Relaxed structures from a DFT study of these cases:
- an O vacancy near the interface of amorphous SiO2 on amorphous InGaZnO4 (model 2)
- an O vacancy with added H near the interface of amorphous SiO2 on amorphous InGaZnO4 (model 2)

They can include metastable forms and reference structures, such as a clean host or a free molecule. Learned potentials proposed many of the starting structures, and made any amorphous part.

A periodic cell (Ga20HIn20O149Si35Zn20, net moment 1 μB), relaxed in r2SCAN:
245
Lattice="11 0 0 0 11 0 0 0 26.7144" pbc="T T T"
In 0.001 9.041 0.045
O 7.231 1.938 0.052
O 3.402 9.119 0.12
Zn 9.167 1.316 0.253
In 8.577 6.132 0.466
Zn 10.807 3.689 0.72
O 6.836 7.341 0.79
O 9.788 10.619 0.945
H 7.396 4.567 0.972
O 6.647 9.911 1.098
Ga 2.565 10.586 1.119
Zn 2.661 7.599 1.25
O 9.687 7.866 1.285
Zn 6.098 0.832 1.361
O 4.275 0.207 1.742
O 4.037 6.345 1.672
Zn 2.462 2.58 1.793
O 9.566 2.553 1.83
O 1.417 9.234 1.811
O 1.146 4.107 2.079
O 1.652 0.91 2.159
O 9.323 5.447 2.316
In 8.433 9.376 2.281
Zn 10.611 0.807 2.463
In 7.91 3.587 2.597
In 5.76 6.804 2.63
Zn 10.742 6.801 2.589
O 3.795 3.461 2.76
O 1.573 6.928 2.97
O 6.609 1.949 3.114
In 2.914 5.29 3.173
Ga 4.605 10.374 3.392
O 7.528 7.738 3.493
O 8.973 10.938 3.522
O 6.794 5.171 3.681
Ga 1.705 8.694 3.663
O 3.598 8.861 3.682
In 0.065 3.713 3.829
O 6.384 10.269 3.839
Zn 4.829 2.459 4.009
Ga 8.528 6.072 4.009
O 0.188 1.724 4.245
Zn 1.937 0.901 4.323
Ga 7.374 0.755 4.446
O 4.474 6.354 4.418
O 3.893 0.713 4.47
O 9.142 4.152 4.485
O 10.082 6.91 4.567
O 0.953 10.1 4.634
O 1.6 4.71 5.066
Zn 10.107 0.194 5.163
Zn 6.906 8.763 5.17
Ga 5.735 5.226 5.366
O 4.568 3.717 5.533
Ga 3.756 7.785 5.485
O 8.642 1.453 5.634
O 1.846 7.869 5.564
O 5.052 9.072 6.021
Ga 2.787 3.678 6.145
O 6.701 6.811 6.133
O 8.339 9.671 6.133
O 6.19 1.073 6.195
In 0.298 6.401 6.199
O 2.381 1.855 6.282
In 4.33 0.137 6.506
In 9.064 3.327 6.482
O 7.028 4.297 6.451
Ga 1.108 9.55 6.485
O 10.992 0.042 6.937
O 4.032 6.693 7.035
O 9.562 5.373 7.187
Zn 7.889 0.45 7.291
Zn 6.183 2.742 7.313
O 2.705 9.973 7.279
Ga 0.918 1.54 7.436
Ga 7.746 5.862 7.367
O 10.929 3.085 7.458
Zn 5.595 7.8 7.535
O 10.9 8.378 7.473
Ga 9.075 8.902 7.606
O 2.86 4.156 7.906
O 8.068 2.315 8.156
O 1.104 6.135 8.226
Ga 3.011 5.999 8.38
O 8.207 7.479 8.399
O 4.472 0.658 8.593
Zn 0.049 4.54 8.754
O 8.39 10.19 8.812
Zn 3.381 2.54 8.875
O 5.436 3.097 9.046
O 1.703 1.466 9.102
O 7.198 5.308 9.106
O 5.424 8.765 9.113
In 3.553 9.771 9.188
Ga 0.688 7.868 9.26
O 2.604 7.795 9.559
Ga 8.612 2.73 9.85
O 4.188 5.795 9.832
Ga 8.732 6.219 9.85
Ga 5.669 4.685 9.951
O 0.536 9.627 10.049
Zn 9.859 10.607 10.046
O 9.979 1.543 10.189
O 9.488 4.418 10.194
O 10.346 7.118 10.261
In 7.074 8.991 10.312
In 5.279 1.351 10.466
Ga 0.716 2.014 10.529
O 1.039 3.846 10.831
O 3.692 2.664 10.861
O 7.367 2.172 11.138
Ga 3.719 7.121 11.146
O 3.516 10.642 11.089
O 7.894 7.156 11.225
O 6.118 10.639 11.377
O 8.763 9.776 11.553
Ga 2.738 3.944 11.659
O 5.892 4.766 11.79
In 1.588 10.142 11.774
Zn 10.561 4.676 11.945
O 5.306 7.874 11.931
O 0.916 1.126 12.116
O 2.992 5.708 12.243
In 9.665 7.971 12.289
O 2.712 8.301 12.291
In 7.681 0.433 12.468
Zn 6.886 3.395 12.696
In 6.694 6.435 12.812
In 4.433 9.679 12.774
O 10.77 6.307 12.871
Zn 1.478 7.028 13.12
O 0.29 9.091 13.321
O 2.593 3.423 13.431
O 6.205 1.83 13.544
O 10.322 3.452 13.63
O 8.059 4.731 13.552
O 2.42 10.519 13.844
O 8.998 0.755 13.925
In 0.958 2.106 13.91
O 8.165 7.602 13.89
In 3.502 5.058 14.261
O 5.58 10.475 14.283
O 5.299 6.192 14.484
Si 1.122 9.856 14.519
Si 9.15 4.086 14.587
Si 5.62 0.998 14.818
O 2.16 6.47 15.002
O 0.159 0.052 15.089
Si 9.517 0.01 15.227
O 4.165 1.57 15.277
Si 8.158 8.126 15.418
O 8.91 9.54 15.42
O 8.28 3.049 15.491
O 9.822 5.028 15.741
O 4.005 8.183 15.704
O 1.63 2.477 15.762
Si 5.295 7.204 15.785
O 1.427 8.877 15.766
O 6.597 8.117 15.886
Si 2.479 7.691 16.022
O 6.59 1.178 16.13
Si 3.149 2.411 16.186
O 3.846 3.989 16.234
O 9.185 0.828 16.578
Si 7.975 1.895 16.573
O 8.908 7.27 16.555
O 5.093 6.2 17.046
Si 9.368 5.823 17.07
Si 4.619 4.731 17.505
O 2.409 7.268 17.571
O 3.14 1.908 17.715
O 8.164 5.117 17.901
O 5.875 3.868 17.968
O 7.973 2.483 18.091
O 10.561 6.014 18.143
O 0.673 0.811 18.466
Si 7.37 3.894 18.585
Si 2.012 1.711 18.844
O 3.624 4.799 18.754
Si 2.442 7.806 19.088
O 2.744 9.387 19.142
O 9.883 9.685 19.141
O 1.451 3.134 19.355
Si 10.78 -0.001 19.559
Si 10.788 6.419 19.693
O 1.04 7.425 19.78
O 2.877 0.921 19.982
O 3.561 7.068 19.983
O 7.342 4.051 20.21
Si 3.734 5.489 20.219
O 9.565 7.289 20.325
O 9.752 0.94 20.427
Si 9.243 8.871 20.428
Si 2.476 10.408 20.382
O 0.049 5.053 20.542
O 0.892 10.463 20.627
Si 1.234 3.956 20.725
O 7.629 9.026 20.671
O 5.181 5.353 20.88
O 2.59 4.773 21.11
Si 6.343 4.409 21.443
O 9.819 9.701 21.744
O 3.197 9.863 21.695
O 0.927 2.836 21.848
Si 9.395 0.295 21.889
O 5.676 3.059 22.018
Si 7.24 9.595 22.163
O 7.819 0.135 22.28
O 5.666 9.621 22.427
O 4.375 0.925 22.719
O 7.019 5.225 22.682
Si 4.263 10.323 22.799
O 10.109 1.23 22.991
Si 0.375 2.227 23.226
O 7.929 8.594 23.241
Si 4.991 2.29 23.253
O 9.428 5.251 23.554
O 3.841 3.204 23.985
Si 7.891 5.288 24.029
O 1.432 1.368 24.105
O 0.036 3.459 24.184
O 0.949 5.902 24.289
O 3.745 9.896 24.26
O 6.118 1.972 24.381
Si 10.662 4.965 24.565
Si 8.611 8.222 24.646
O 3.211 7.367 24.796
O 10.173 8.315 24.924
O 7.933 6.673 24.953
O 7.419 4.129 25.085
Si 2.074 6.354 25.378
Si 3.913 8.729 25.367
Si 3.585 3.534 25.56
O 5.505 8.524 25.555
Si 1.329 1.37 25.734
Si 6.497 2.891 25.663
O 2.845 4.944 25.786
O 7.949 9.111 25.821
O 10.139 5.014 26.123
O 10.974 2.007 26.337
O 2.614 2.364 26.262
O 5.066 3.447 26.263
O 1.523 10.857 26.256
O 1.332 7.099 26.602
Si 6.63 8.746 26.677

A periodic cell (Ga20HIn20O149Si35Zn20, charge +3), relaxed in r2SCAN:
245
Lattice="11 0 0 0 11 0 0 0 26.7144" pbc="T T T"
In 0.095 8.887 0.032
O 3.417 9.068 0.118
O 6.885 2.195 0.184
In 8.646 6.302 0.272
Zn 9.849 1.026 0.448
Zn 10.657 3.794 0.637
H 8.193 2.536 0.694
O 6.859 7.336 0.787
O 6.683 9.908 1.122
O 9.944 10.344 1.083
Ga 2.626 10.553 1.11
Zn 2.75 7.517 1.196
Zn 6.036 0.834 1.283
O 9.048 2.612 1.271
O 9.764 7.741 1.345
Zn 2.257 2.625 1.704
O 4.099 6.245 1.666
O 4.315 0.134 1.776
O 1.443 9.226 1.822
O 0.873 4.106 2.09
O 8.882 5.263 2.076
O 1.727 0.86 2.188
In 8.402 9.301 2.344
Zn 10.829 6.563 2.478
In 5.789 6.775 2.627
Zn 10.967 0.118 2.762
O 3.54 3.367 2.868
In 7.921 3.43 2.915
O 1.652 6.864 2.877
O 6.556 1.893 3.218
In 2.991 5.296 3.252
Ga 4.645 10.325 3.423
O 7.538 7.678 3.513
O 9.031 10.862 3.537
Ga 1.758 8.613 3.632
O 6.773 5.107 3.704
O 3.643 8.805 3.68
Ga 8.525 6.026 3.874
O 6.43 10.188 3.866
Zn 4.748 2.431 4.024
In 0.218 3.628 4.013
O 0.192 1.628 4.226
Zn 2.006 0.926 4.403
O 9.227 4.083 4.421
O 4.508 6.358 4.416
O 10.173 6.688 4.36
O 3.945 0.651 4.524
O 0.953 10.063 4.52
Ga 7.312 0.687 4.557
O 1.645 4.745 5.111
Zn 6.925 8.711 5.246
Zn 10.009 0.178 5.255
Ga 5.731 5.222 5.403
O 4.551 3.733 5.517
O 1.838 7.847 5.507
Ga 3.768 7.783 5.5
O 8.617 1.502 5.607
O 5.069 9.048 6.037
O 6.67 6.801 6.141
O 8.388 9.675 6.114
O 6.224 1.023 6.249
O 2.359 1.897 6.244
Ga 2.815 3.707 6.217
In 0.267 6.414 6.204
O 7.037 4.27 6.43
Ga 1.112 9.545 6.439
In 9.07 3.345 6.526
In 4.378 0.075 6.561
O 0.039 0.049 6.893
O 9.534 5.408 6.995
O 4.02 6.655 7.007
O 2.711 9.935 7.245
Ga 7.757 5.871 7.348
Zn 7.901 0.463 7.384
Ga 0.923 1.558 7.439
Zn 6.219 2.736 7.354
O 10.969 3.134 7.42
O 10.898 8.374 7.404
Zn 5.569 7.757 7.584
Ga 9.073 8.903 7.632
O 2.846 4.175 7.968
O 8.094 2.321 8.169
O 1.085 6.126 8.197
Ga 3.003 6.049 8.409
O 8.219 7.455 8.363
O 4.46 0.663 8.6
O 8.399 10.185 8.813
Zn 3.395 2.541 8.908
Zn 0.235 4.464 8.877
O 5.433 3.105 9.046
O 1.716 1.476 9.083
O 7.239 5.273 9.069
O 5.42 8.805 9.095
Ga 0.684 7.881 9.25
In 3.525 9.776 9.208
O 2.593 7.782 9.505
O 4.26 5.86 9.798
Ga 8.749 6.205 9.849
Ga 8.635 2.722 9.887
Ga 5.701 4.696 9.949
O 0.537 9.644 10.014
O 10.015 1.531 10.13
Zn 9.822 10.594 10.115
O 9.525 4.41 10.174
O 10.334 7.145 10.222
In 6.992 8.949 10.418
In 5.292 1.367 10.497
Ga 0.741 1.982 10.544
O 1.059 3.839 10.778
O 3.697 2.659 10.871
O 7.376 2.155 11.138
O 3.497 10.64 11.09
Ga 3.773 7.109 11.17
O 7.897 7.122 11.214
O 6.086 10.654 11.378
O 8.713 9.757 11.57
Ga 2.746 3.937 11.677
O 5.932 4.769 11.769
In 1.574 10.131 11.771
O 5.356 7.917 11.914
Zn 10.558 4.648 11.971
O 0.928 1.126 12.131
O 3.041 5.694 12.23
In 9.664 7.966 12.301
O 2.732 8.284 12.251
In 7.6 0.395 12.56
Zn 6.929 3.404 12.7
O 10.803 6.312 12.812
In 6.721 6.419 12.838
In 4.391 9.687 12.824
Zn 1.504 7.021 13.125
O 0.304 9.095 13.288
O 2.559 3.436 13.432
O 6.179 1.879 13.54
O 8.097 4.745 13.531
O 10.34 3.467 13.633
O 2.447 10.482 13.828
O 9.016 0.777 13.895
In 0.948 2.103 13.949
O 8.188 7.603 13.877
O 5.648 10.52 14.228
In 3.495 5.046 14.294
O 5.291 6.206 14.447
Si 1.128 9.854 14.507
Si 9.171 4.11 14.6
Si 5.626 1.034 14.826
O 0.176 0.075 15.043
O 2.162 6.481 14.994
Si 9.528 0.032 15.207
O 4.158 1.554 15.286
Si 8.164 8.147 15.406
O 8.93 9.556 15.372
O 8.295 3.071 15.485
O 4.001 8.209 15.633
O 9.837 5.067 15.737
Si 5.294 7.233 15.746
O 1.408 8.875 15.749
O 1.652 2.494 15.779
O 6.59 8.155 15.822
Si 2.486 7.711 16.01
O 6.608 1.204 16.119
Si 3.17 2.422 16.209
O 3.878 3.998 16.226
O 9.203 0.849 16.556
Si 7.993 1.918 16.576
O 8.887 7.293 16.553
O 5.099 6.232 17.004
Si 9.386 5.859 17.077
Si 4.645 4.767 17.499
O 2.452 7.327 17.562
O 3.177 1.955 17.742
O 8.207 5.131 17.919
O 5.904 3.913 17.964
O 7.987 2.499 18.092
O 10.583 6.091 18.134
O 0.703 0.881 18.463
Si 7.396 3.915 18.591
O 3.649 4.859 18.742
Si 2.036 1.777 18.864
Si 2.47 7.882 19.078
O 2.778 9.463 19.137
O 9.882 9.778 19.132
O 1.471 3.205 19.358
Si 10.803 0.074 19.55
Si 10.809 6.505 19.682
O 1.061 7.512 19.759
O 2.884 0.993 20.02
O 3.586 7.142 19.972
O 7.353 4.066 20.221
Si 3.759 5.564 20.201
O 9.585 7.375 20.32
O 9.798 1.036 20.427
Si 9.253 8.956 20.414
Si 2.487 10.468 20.381
O 0.075 5.144 20.542
O 0.902 10.509 20.617
Si 1.26 4.047 20.713
O 7.637 9.114 20.665
O 5.214 5.437 20.858
O 2.622 4.851 21.104
Si 6.314 4.424 21.413
O 9.817 9.786 21.742
O 3.195 9.925 21.708
Si 9.419 0.387 21.875
O 0.95 2.94 21.859
O 5.572 3.086 21.929
Si 7.249 9.722 22.131
O 7.835 0.256 22.26
O 5.681 9.73 22.433
O 6.94 5.154 22.748
O 4.336 0.983 22.827
Si 4.259 10.381 22.806
O 10.146 1.296 23.004
Si 0.413 2.288 23.211
Si 4.923 2.399 23.22
O 7.929 8.742 23.25
O 9.384 5.206 23.512
O 3.751 3.317 23.926
Si 7.867 5.319 24.029
O 1.48 1.418 24.088
O 0.106 3.503 24.228
O 0.884 6.035 24.18
O 3.756 9.907 24.271
O 6.071 2.229 24.373
Si 10.665 5.014 24.474
Si 8.63 8.314 24.603
O 3.231 7.366 24.776
O 7.961 6.754 24.884
O 10.19 8.332 24.922
O 7.432 4.315 25.28
Si 2.019 6.411 25.278
Si 3.938 8.729 25.341
Si 3.514 3.662 25.488
O 5.532 8.541 25.559
Si 1.48 1.401 25.7
Si 6.355 3.12 25.682
O 2.626 4.966 25.757
O 8.004 9.111 25.872
O 10.159 5.127 26.048
O 4.968 3.817 26.184
O 2.73 2.391 26.259
O 1.597 10.896 26.261
O 0.181 2.093 26.41
O 1.338 7.128 26.567
Si 6.651 8.759 26.678

A periodic cell (Ga20HIn20O149Si35Zn20, charge +3), relaxed in r2SCAN:
245
Lattice="11 0 0 0 11 0 0 0 26.7144" pbc="T T T"
H 0.684 6.26 0.013
O 3.267 9.108 0.048
O 7.241 1.989 0.11
In 10.905 9.314 0.11
Zn 9.124 1.395 0.262
In 8.729 6.412 0.337
Zn 10.726 3.72 0.784
O 6.881 7.367 0.793
O 9.666 10.717 1.024
O 6.627 9.936 1.113
Ga 2.538 10.614 1.118
Zn 2.704 7.658 1.283
Zn 6.067 0.865 1.376
O 9.755 7.963 1.369
O 4.042 6.343 1.634
O 4.256 0.182 1.73
Zn 2.402 2.606 1.785
O 1.377 9.245 1.775
O 9.515 2.576 1.867
O 1.083 4.165 2.114
O 9.016 5.413 2.133
O 1.621 0.926 2.162
In 8.331 9.435 2.382
Zn 10.57 0.85 2.519
In 5.755 6.793 2.609
Zn 10.694 6.797 2.637
O 3.738 3.47 2.756
In 7.974 3.462 2.905
O 1.555 6.937 2.893
O 6.552 1.929 3.168
In 2.914 5.318 3.175
Ga 4.585 10.361 3.395
O 7.487 7.736 3.5
O 3.565 8.847 3.61
O 8.937 10.977 3.584
O 6.764 5.129 3.656
Ga 1.673 8.697 3.661
O 6.377 10.246 3.823
In 0.153 3.723 3.942
Zn 4.755 2.467 4.026
Ga 8.46 6.087 3.961
O 0.173 1.732 4.256
Zn 1.923 0.897 4.36
O 4.468 6.372 4.377
O 3.885 0.697 4.477
O 9.204 4.214 4.479
O 10.061 6.857 4.487
Ga 7.306 0.732 4.552
O 0.932 10.107 4.619
O 1.626 4.765 5.078
Zn 10.051 0.227 5.214
Zn 6.874 8.761 5.222
Ga 5.687 5.243 5.388
O 4.523 3.746 5.518
Ga 3.725 7.781 5.474
O 1.816 7.861 5.516
O 8.617 1.549 5.624
O 5.009 9.075 5.984
O 6.669 6.822 6.095
O 8.325 9.707 6.12
O 6.188 1.06 6.203
O 2.351 1.892 6.249
Ga 2.773 3.714 6.195
In 0.24 6.451 6.239
O 7.009 4.304 6.414
In 4.319 0.135 6.53
In 9.072 3.382 6.545
Ga 1.084 9.583 6.484
O 10.988 0.086 6.926
O 4.03 6.661 6.985
O 9.518 5.435 7.069
Zn 6.206 2.756 7.334
Ga 7.722 5.896 7.345
O 2.692 9.965 7.263
Zn 7.916 0.494 7.357
Ga 0.908 1.581 7.445
O 10.971 3.166 7.435
O 10.872 8.4 7.424
Zn 5.555 7.801 7.541
Ga 9.04 8.927 7.621
O 2.834 4.192 7.946
O 8.077 2.345 8.169
O 1.087 6.149 8.203
Ga 3.007 6.059 8.391
O 8.173 7.489 8.364
O 4.462 0.678 8.582
O 8.388 10.212 8.812
Zn 3.389 2.564 8.898
Zn 0.226 4.489 8.888
O 5.425 3.117 9.032
O 1.715 1.492 9.085
O 7.225 5.287 9.065
O 5.419 8.817 9.074
In 3.533 9.793 9.201
Ga 0.683 7.896 9.257
O 2.597 7.798 9.499
O 4.249 5.863 9.789
Ga 8.739 6.213 9.836
Ga 8.628 2.733 9.885
Ga 5.691 4.702 9.944
O 0.537 9.653 10.024
O 10.009 1.544 10.134
Zn 9.825 10.605 10.101
O 9.512 4.421 10.179
O 10.323 7.152 10.21
In 7.005 8.959 10.385
In 5.29 1.371 10.479
Ga 0.737 1.992 10.543
O 1.056 3.849 10.779
O 3.702 2.673 10.863
O 7.367 2.16 11.131
O 3.502 10.654 11.086
Ga 3.768 7.116 11.159
O 7.895 7.132 11.208
O 6.092 10.656 11.365
O 8.72 9.762 11.561
Ga 2.745 3.944 11.673
O 5.921 4.775 11.765
In 1.581 10.137 11.774
O 5.353 7.916 11.905
Zn 10.549 4.655 11.964
O 0.931 1.129 12.126
O 3.042 5.7 12.227
O 2.734 8.292 12.244
In 9.664 7.971 12.293
In 7.612 0.399 12.543
Zn 6.914 3.405 12.69
O 10.804 6.318 12.803
In 6.719 6.426 12.827
In 4.406 9.691 12.807
Zn 1.505 7.025 13.116
O 0.313 9.086 13.298
O 2.566 3.437 13.429
O 6.193 1.871 13.54
O 8.096 4.74 13.513
O 10.338 3.455 13.613
O 2.453 10.482 13.829
O 9.027 0.773 13.887
In 0.953 2.103 13.942
O 8.189 7.601 13.876
O 5.655 10.51 14.229
In 3.508 5.043 14.285
O 5.306 6.193 14.458
Si 1.14 9.847 14.512
Si 9.168 4.099 14.576
Si 5.638 1.024 14.824
O 0.182 0.065 15.047
O 2.173 6.48 14.978
Si 9.534 0.029 15.2
O 4.167 1.547 15.276
Si 8.181 8.139 15.405
O 8.921 9.56 15.371
O 8.294 3.067 15.473
O 9.847 5.056 15.705
O 4.021 8.193 15.654
O 1.656 2.482 15.776
Si 5.31 7.211 15.763
O 1.433 8.873 15.759
O 6.616 8.119 15.854
Si 2.501 7.696 16.007
O 6.614 1.202 16.122
Si 3.175 2.406 16.201
O 3.881 3.982 16.231
O 9.212 0.849 16.549
O 8.948 7.299 16.539
Si 8.002 1.918 16.569
Si 9.411 5.848 17.045
O 5.098 6.21 17.02
Si 4.652 4.74 17.504
O 2.458 7.266 17.551
O 3.185 1.919 17.73
O 8.21 5.145 17.88
O 5.921 3.897 17.965
O 8.015 2.51 18.084
O 10.619 6.023 18.104
O 0.725 0.813 18.455
Si 7.42 3.928 18.571
O 3.669 4.798 18.764
Si 2.057 1.712 18.856
Si 2.489 7.809 19.068
O 2.781 9.392 19.115
O 9.923 9.687 19.105
O 1.488 3.124 19.386
Si 10.823 10.997 19.534
Si 10.837 6.422 19.654
O 1.088 7.426 19.761
O 2.917 0.92 19.998
O 3.607 7.079 19.973
O 7.398 4.111 20.202
Si 3.77 5.501 20.223
O 9.608 7.281 20.289
O 9.78 0.941 20.392
Si 9.282 8.858 20.375
Si 2.509 10.4 20.359
O 0.078 5.066 20.523
O 7.664 8.975 20.635
O 0.925 10.457 20.616
Si 1.265 3.98 20.726
O 5.206 5.368 20.922
O 2.62 4.794 21.121
Si 6.38 4.413 21.425
O 9.832 9.698 21.704
O 3.245 9.842 21.667
Si 9.388 0.285 21.831
O 0.923 2.906 21.895
O 5.74 3.029 21.948
Si 7.282 9.546 22.113
O 7.808 0.103 22.227
O 5.717 9.453 22.448
O 4.61 0.819 22.681
Si 4.344 10.242 22.748
O 7.011 5.16 22.756
O 10.083 1.211 22.963
Si 0.315 2.235 23.206
Si 5.145 2.216 23.187
O 8.036 8.599 23.226
O 9.427 5.359 23.611
O 3.924 3.009 23.952
O 1.374 1.413 24.128
Si 7.885 5.318 24.076
O 10.876 3.425 24.208
O 1.026 5.819 24.189
O 3.766 9.889 24.221
O 6.314 2.042 24.321
Si 10.686 4.968 24.528
Si 8.622 8.265 24.657
O 3.248 7.355 24.752
O 7.914 6.728 24.988
O 10.162 8.248 25.126
Si 2.236 6.202 25.188
O 7.479 4.227 25.259
Si 3.901 8.745 25.332
Si 3.653 3.387 25.493
O 2.991 4.845 25.616
O 5.471 8.531 25.62
Si 1.276 1.412 25.742
Si 6.559 2.904 25.658
O 7.931 9.17 25.811
O 10.313 5.163 26.15
O 2.609 2.334 26.27
O 5.097 3.352 26.257
O 1.425 10.888 26.275
O 10.951 2.062 26.401
O 1.47 6.813 26.547
Si 6.627 8.78 26.688

A periodic cell (Ga20HIn20O149Si35Zn20, charge +3), relaxed in r2SCAN:
245
Lattice="11 0 0 0 11 0 0 0 26.7144" pbc="T T T"
In 0.06 9.201 0.149
O 3.299 9.153 0.1
Zn 9.124 1.418 0.225
O 7.184 2.055 0.152
In 9.134 6.527 0.175
Zn 10.794 3.719 0.75
O 7.145 7.419 0.728
O 9.741 10.723 0.939
O 6.672 9.945 1.104
Ga 2.59 10.635 1.137
Zn 2.602 7.614 1.225
Zn 6.068 0.916 1.386
O 9.797 8.071 1.494
Zn 2.447 2.632 1.746
O 3.986 6.353 1.658
H 7.422 7.56 1.684
O 4.306 0.198 1.771
O 9.54 2.595 1.832
O 1.458 9.292 1.865
O 1.093 4.156 2.137
O 9.043 5.505 2.078
O 1.668 0.96 2.162
In 8.44 9.587 2.341
Zn 10.637 0.894 2.462
Zn 10.699 6.8 2.684
O 3.747 3.481 2.785
In 7.974 3.531 2.79
In 5.544 6.841 2.795
O 1.549 6.949 2.962
O 6.585 1.978 3.182
In 2.832 5.289 3.189
O 7.417 7.751 3.272
Ga 4.645 10.362 3.423
O 8.995 0.089 3.561
O 6.732 5.159 3.631
Ga 1.766 8.699 3.69
O 3.687 8.802 3.651
O 6.447 10.284 3.836
In 0.114 3.709 3.933
Ga 8.421 6.111 3.906
Zn 4.774 2.469 4.034
O 0.203 1.726 4.253
Zn 1.959 0.909 4.356
O 9.166 4.216 4.441
O 3.923 0.688 4.497
O 4.379 6.303 4.479
O 9.984 6.893 4.517
Ga 7.346 0.798 4.56
O 1.013 10.108 4.646
O 1.594 4.747 5.093
Zn 10.099 0.234 5.21
Zn 6.914 8.805 5.204
Ga 5.696 5.206 5.398
O 4.539 3.71 5.557
Ga 3.751 7.783 5.576
O 1.855 7.853 5.559
O 8.663 1.542 5.671
O 6.743 6.829 5.969
O 5.07 9.078 6.013
O 8.403 9.699 6.053
O 6.222 1.075 6.215
Ga 2.77 3.707 6.199
In 0.238 6.459 6.232
O 2.366 1.885 6.258
O 7.02 4.314 6.421
In 4.352 0.146 6.549
In 9.087 3.397 6.541
Ga 1.117 9.588 6.501
O 0.014 0.081 6.936
O 9.538 5.436 7.086
O 4.127 6.677 7.062
Zn 6.213 2.766 7.348
Ga 7.743 5.917 7.3
O 2.74 9.938 7.266
Zn 7.956 0.529 7.368
O 10.983 3.17 7.44
O 10.89 8.401 7.42
Ga 0.919 1.586 7.452
Zn 5.674 7.823 7.554
Ga 9.061 8.942 7.588
O 2.85 4.201 7.945
O 8.088 2.381 8.176
O 1.108 6.156 8.199
O 8.134 7.521 8.307
Ga 3.03 6.064 8.41
O 4.476 0.686 8.594
O 8.416 10.228 8.775
Zn 3.4 2.574 8.904
Zn 0.235 4.5 8.888
O 5.436 3.125 9.046
O 7.216 5.325 9.032
O 1.73 1.494 9.089
O 5.442 8.829 9.087
In 3.556 9.789 9.213
Ga 0.694 7.893 9.25
O 2.608 7.796 9.513
O 4.243 5.846 9.824
Ga 8.728 6.216 9.817
Ga 8.643 2.738 9.892
Ga 5.708 4.715 9.942
O 0.546 9.648 10.023
O 10.022 1.545 10.127
Zn 9.838 10.605 10.082
O 9.507 4.431 10.184
O 10.3 7.168 10.17
In 7.001 8.96 10.413
In 5.298 1.381 10.492
Ga 0.749 1.992 10.546
O 1.057 3.852 10.777
O 3.701 2.673 10.87
O 7.384 2.157 11.136
O 3.508 10.652 11.092
Ga 3.773 7.113 11.177
O 7.898 7.13 11.201
O 6.096 10.664 11.37
O 8.727 9.762 11.542
Ga 2.745 3.949 11.675
O 5.953 4.774 11.759
In 1.585 10.136 11.774
O 5.363 7.918 11.91
Zn 10.544 4.645 11.97
O 0.933 1.126 12.129
O 3.045 5.7 12.244
In 9.672 7.972 12.278
O 2.741 8.291 12.257
In 7.623 0.399 12.54
Zn 6.928 3.401 12.695
O 10.817 6.322 12.773
In 6.732 6.422 12.832
In 4.405 9.689 12.816
Zn 1.512 7.023 13.131
O 0.318 9.085 13.294
O 2.559 3.435 13.428
O 6.208 1.863 13.536
O 8.101 4.731 13.533
O 10.34 3.442 13.615
O 2.459 10.482 13.83
O 9.029 0.733 13.897
In 0.961 2.094 13.95
O 8.208 7.591 13.869
O 5.67 10.498 14.221
In 3.506 5.035 14.294
O 5.306 6.193 14.445
Si 1.147 9.842 14.511
Si 9.172 4.077 14.589
Si 5.647 1.011 14.814
O 2.173 6.472 14.991
O 0.193 0.06 15.051
O 4.173 1.533 15.245
Si 9.546 10.997 15.21
Si 8.191 8.113 15.407
O 8.968 9.515 15.393
O 8.303 3.035 15.477
O 4.023 8.189 15.65
O 9.854 5.023 15.723
O 1.675 2.474 15.781
Si 5.315 7.211 15.75
O 6.617 8.125 15.826
O 1.436 8.866 15.755
Si 2.505 7.693 16.015
O 6.614 1.178 16.118
Si 3.198 2.391 16.19
O 3.91 3.965 16.211
O 8.906 7.242 16.55
O 9.212 0.815 16.556
Si 8.003 1.884 16.571
O 5.118 6.202 17.003
Si 9.416 5.81 17.067
Si 4.671 4.731 17.486
O 2.465 7.281 17.561
O 3.234 1.887 17.712
O 8.252 5.088 17.938
O 5.934 3.89 17.96
O 8.004 2.459 18.088
O 10.643 6.022 18.095
O 0.776 0.776 18.42
Si 7.423 3.874 18.594
O 3.658 4.798 18.719
Si 2.096 1.686 18.832
Si 2.499 7.802 19.086
O 9.976 9.659 19.067
O 2.806 9.381 19.156
O 1.51 3.107 19.32
Si 10.861 10.977 19.499
Si 10.849 6.399 19.654
O 1.1 7.404 19.776
O 2.948 0.911 19.993
O 3.622 7.06 19.972
O 7.374 3.994 20.227
Si 3.772 5.477 20.189
O 9.81 0.925 20.341
O 9.612 7.264 20.268
Si 9.303 8.847 20.332
Si 2.53 10.401 20.389
O 0.09 5.026 20.503
O 7.682 9.019 20.556
O 0.944 10.468 20.614
Si 1.286 3.939 20.678
O 5.217 5.322 20.851
O 2.63 4.762 21.082
Si 6.34 4.347 21.424
O 9.857 9.679 21.662
O 3.227 9.854 21.725
Si 9.439 0.274 21.788
O 0.996 2.814 21.813
O 5.641 3.01 21.999
Si 7.298 9.588 22.037
O 7.862 0.124 22.19
O 5.737 9.585 22.381
O 6.961 5.126 22.723
O 4.42 0.881 22.804
Si 4.339 10.279 22.789
O 10.159 1.169 22.923
O 8.039 8.567 23.103
Si 0.389 2.197 23.151
Si 4.994 2.282 23.267
O 9.35 5.332 23.616
O 3.828 3.189 24.007
O 1.423 1.393 24.122
O 10.952 3.435 24.075
Si 7.801 5.299 24.061
O 0.912 5.911 24.244
O 3.902 9.825 24.278
O 6.135 2.042 24.417
Si 10.648 4.935 24.476
Si 8.436 8.221 24.591
O 3.139 7.357 24.821
O 7.728 6.724 24.912
O 7.399 4.208 25.228
O 9.886 8.045 25.328
Si 2 6.344 25.373
Si 3.884 8.681 25.395
Si 3.545 3.546 25.56
O 7.733 9.315 25.57
Si 1.286 1.408 25.733
Si 6.45 2.959 25.703
O 2.756 4.932 25.804
O 5.407 8.297 25.798
O 10.215 4.963 26.074
O 10.94 2.063 26.34
O 2.583 2.37 26.296
O 5.01 3.489 26.305
O 1.452 10.891 26.294
O 1.238 7.1 26.604
Si 6.634 8.845 26.638
